Relaxed structures: R-3c Ga2O3(01-12) on P63/mmc MoS2(0001)

2 cells of Ga2O3(01-12) on 6 of MoS2(0001), with [01-1-1] along [1-100]; the film is strained by +3.4% and −4.5% in the plane and +1.2% along its normal. The learned potential PET-MAD placed the film on the substrate, for up to three pairs of terminations. DFT then relaxed up to 6 Å on each side of the interface, with the rest of the substrate held and the rest of the film rigid, and the same atoms of each slab alone.

The interface (40 Ga, 24 Mo, 60 O and 48 S atoms), relaxed in r2SCAN+rVV10:
172
Lattice="0 5.4989 0 -9.5243 0 0 0 0 56" pbc="T T F"
S -7.938 0.918 7.497
S -4.763 0.918 7.497
S -1.589 0.918 7.497
S -6.351 3.667 7.497
S -3.176 3.667 7.497
S -0.001 3.667 7.497
Mo -6.352 1.833 9.053
Mo -3.177 1.833 9.053
Mo -0.002 1.833 9.053
Mo -7.939 4.583 9.053
Mo -4.764 4.583 9.053
Mo -1.59 4.583 9.053
S -7.939 0.918 10.609
S -4.764 0.918 10.609
S -1.589 0.918 10.609
S -6.352 3.668 10.609
S -3.177 3.668 10.609
S -0.002 3.668 10.609
S -6.349 1.833 13.658
S -3.175 1.833 13.658
S 0 1.833 13.658
S -7.937 4.582 13.658
S -4.762 4.582 13.658
S -1.587 4.582 13.658
Mo -7.937 0.916 15.214
Mo -4.762 0.916 15.214
Mo -1.587 0.916 15.214
Mo -6.349 3.666 15.214
Mo -3.175 3.666 15.214
Mo 0 3.666 15.214
S -6.349 1.833 16.77
S -3.175 1.833 16.77
S 0 1.833 16.77
S -7.937 4.582 16.77
S -4.762 4.582 16.77
S -1.587 4.582 16.77
S -7.937 0.916 19.86
S -4.762 0.916 19.86
S -1.587 0.916 19.86
S -6.349 3.666 19.86
S -3.175 3.666 19.86
S 0 3.666 19.86
Mo -6.349 1.833 21.415
Mo -3.175 1.833 21.415
Mo 0 1.833 21.415
Mo -7.937 4.582 21.415
Mo -4.762 4.582 21.415
Mo -1.587 4.582 21.415
S -7.937 0.916 22.971
S -4.762 0.916 22.971
S -1.587 0.916 22.971
S -6.349 3.666 22.971
S -3.175 3.666 22.971
S 0 3.666 22.971
S -9.513 1.804 26.028
S -6.358 1.808 26.001
S -3.163 1.806 25.991
S -7.941 4.553 26.026
S -4.763 4.557 25.989
S -1.569 4.557 26.005
Mo -4.757 0.895 27.538
Mo -3.173 3.643 27.539
Mo -7.927 0.883 27.581
Mo -1.589 0.889 27.564
Mo -6.339 3.639 27.56
Mo 0 3.632 27.584
S -9.521 1.784 29.141
S -6.329 1.814 29.09
S -3.184 1.817 29.109
S -7.926 4.535 29.142
S -4.746 4.569 29.105
S -1.602 4.56 29.093
O -6.719 0.545 31.679
O -1.986 0.553 31.694
O -5.819 3.296 31.689
O -1.082 3.302 31.683
Ga -0.442 1.506 32.02
Ga -7.363 4.251 32.019
Ga -5.202 1.502 32.094
Ga -2.6 4.257 32.095
O -8.399 2.62 32.63
O -8.928 5.371 32.633
O -3.639 2.627 32.678
O -4.165 5.374 32.675
Ga -7.523 1.081 33.478
Ga -2.732 1.102 33.495
Ga -5.07 3.848 33.492
Ga -0.281 3.834 33.48
O -5.845 1.885 33.914
O -1.052 1.888 33.899
O -6.75 4.634 33.897
O -1.959 4.638 33.916
O -8.209 0.932 35.268
O -3.443 0.937 35.273
O -9.118 3.682 35.268
O -4.362 3.687 35.272
Ga -5.107 1.757 35.646
Ga -0.343 1.757 35.642
Ga -7.459 4.506 35.642
Ga -2.697 4.505 35.646
O -6.014 0.209 36.42
O -1.252 0.21 36.422
O -6.552 2.958 36.422
O -1.789 2.958 36.42
Ga -7.458 1.404 37.177
Ga -2.696 1.404 37.177
Ga -5.108 4.156 37.174
Ga -0.346 4.156 37.174
O -9.126 2.233 37.514
O -4.364 2.233 37.514
O -8.201 4.981 37.515
O -3.439 4.981 37.515
O -6.745 1.268 38.955
O -1.982 1.268 38.955
O -5.821 4.016 38.953
O -1.059 4.016 38.953
Ga -5.076 2.096 39.293
Ga -0.314 2.096 39.293
Ga -7.488 4.844 39.293
Ga -2.726 4.844 39.293
O -8.93 0.542 40.072
O -4.168 0.542 40.072
O -8.398 3.294 40.069
O -3.635 3.294 40.069
Ga -7.489 1.741 40.848
Ga -2.727 1.741 40.848
Ga -5.077 4.489 40.851
Ga -0.315 4.489 40.851
O -5.82 2.566 41.189
O -1.058 2.566 41.189
O -6.745 5.317 41.188
O -1.982 5.317 41.188
O -8.202 1.602 42.628
O -3.44 1.602 42.628
O -9.126 4.353 42.629
O -4.364 4.353 42.629
Ga -5.107 2.43 42.968
Ga -0.345 2.43 42.968
Ga -7.457 5.18 42.967
Ga -2.695 5.18 42.967
O -6.017 0.879 43.743
O -1.254 0.879 43.743
O -6.549 3.626 43.747
O -1.787 3.626 43.747
Ga -7.457 2.075 44.514
Ga -2.695 2.075 44.514
Ga -5.108 4.826 44.512
Ga -0.346 4.826 44.512
O -8.21 0.153 44.884
O -3.448 0.153 44.884
O -9.116 2.903 44.884
O -4.354 2.903 44.884
O -6.722 1.943 46.256
O -1.96 1.943 46.256
O -5.839 4.693 46.255
O -1.077 4.693 46.255
Ga -5.043 2.747 46.676
Ga -0.281 2.747 46.676
Ga -7.52 5.495 46.677
Ga -2.758 5.495 46.677
O -8.921 1.217 47.505
O -4.159 1.217 47.505
O -8.404 3.966 47.504
O -3.642 3.966 47.504
Ga -7.337 2.332 48.092
Ga -2.574 2.332 48.092
Ga -5.225 5.082 48.09
Ga -0.463 5.082 48.09
O -6.741 0.538 48.506
O -1.979 0.538 48.506
O -5.82 3.288 48.505
O -1.058 3.288 48.505

The strained slab of R-3c Ga2O3(01-12) alone (40 Ga and 60 O atoms), relaxed in r2SCAN+rVV10:
100
Lattice="0 5.4989 0 -9.5243 0 0 0 0 30.24" pbc="T T F"
O -6.742 0.543 6.706
O -1.979 0.544 6.706
O -5.824 3.293 6.706
O -1.063 3.293 6.706
Ga -5.228 1.502 7.112
Ga -0.465 1.503 7.112
Ga -7.338 4.252 7.111
Ga -2.576 4.253 7.111
O -8.401 2.624 7.7
O -3.639 2.624 7.699
O -8.926 5.373 7.698
O -4.165 5.373 7.7
Ga -7.52 1.089 8.523
Ga -2.758 1.089 8.523
Ga -5.046 3.838 8.523
Ga -0.283 3.838 8.522
O -5.839 1.884 8.95
O -1.077 1.885 8.95
O -6.727 4.633 8.95
O -1.965 4.633 8.95
O -8.21 0.93 10.312
O -3.447 0.93 10.312
O -9.119 3.68 10.312
O -4.357 3.68 10.312
Ga -5.107 1.755 10.687
Ga -0.345 1.756 10.687
Ga -7.458 4.504 10.687
Ga -2.696 4.504 10.687
O -6.015 0.208 11.463
O -1.253 0.208 11.463
O -6.551 2.956 11.463
O -1.789 2.956 11.463
Ga -7.458 1.403 12.221
Ga -2.696 1.403 12.221
Ga -5.108 4.154 12.218
Ga -0.346 4.154 12.218
O -9.126 2.231 12.558
O -4.364 2.231 12.558
O -8.202 4.979 12.559
O -3.439 4.979 12.559
O -6.745 1.267 13.999
O -1.983 1.267 13.999
O -5.821 4.015 13.998
O -1.059 4.015 13.998
Ga -5.076 2.094 14.337
Ga -0.314 2.094 14.337
Ga -7.489 4.843 14.338
Ga -2.726 4.843 14.338
O -8.931 0.54 15.117
O -4.168 0.54 15.117
O -8.398 3.292 15.113
O -3.636 3.292 15.113
Ga -7.489 1.74 15.892
Ga -2.727 1.74 15.892
Ga -5.077 4.487 15.895
Ga -0.315 4.487 15.895
O -5.821 2.564 16.233
O -1.058 2.564 16.233
O -6.745 5.315 16.232
O -1.982 5.315 16.232
O -8.202 1.6 17.672
O -3.44 1.6 17.672
O -9.126 4.351 17.674
O -4.364 4.351 17.674
Ga -5.107 2.428 18.012
Ga -0.345 2.428 18.012
Ga -7.457 5.178 18.011
Ga -2.695 5.178 18.011
O -6.017 0.877 18.787
O -1.255 0.877 18.787
O -6.55 3.624 18.791
O -1.787 3.624 18.791
Ga -7.457 2.074 19.559
Ga -2.695 2.074 19.559
Ga -5.108 4.825 19.556
Ga -0.346 4.825 19.556
O -8.21 0.151 19.928
O -3.448 0.151 19.928
O -9.116 2.902 19.928
O -4.354 2.902 19.928
O -6.723 1.942 21.3
O -1.96 1.942 21.3
O -5.839 4.691 21.299
O -1.077 4.691 21.299
Ga -5.043 2.745 21.72
Ga -0.281 2.745 21.72
Ga -7.52 5.494 21.721
Ga -2.758 5.494 21.721
O -8.921 1.216 22.549
O -4.159 1.216 22.549
O -8.404 3.965 22.548
O -3.642 3.965 22.548
Ga -7.337 2.331 23.136
Ga -2.574 2.331 23.136
Ga -5.226 5.08 23.134
Ga -0.463 5.08 23.134
O -6.741 0.536 23.55
O -1.979 0.536 23.55
O -5.82 3.287 23.55
O -1.058 3.287 23.55
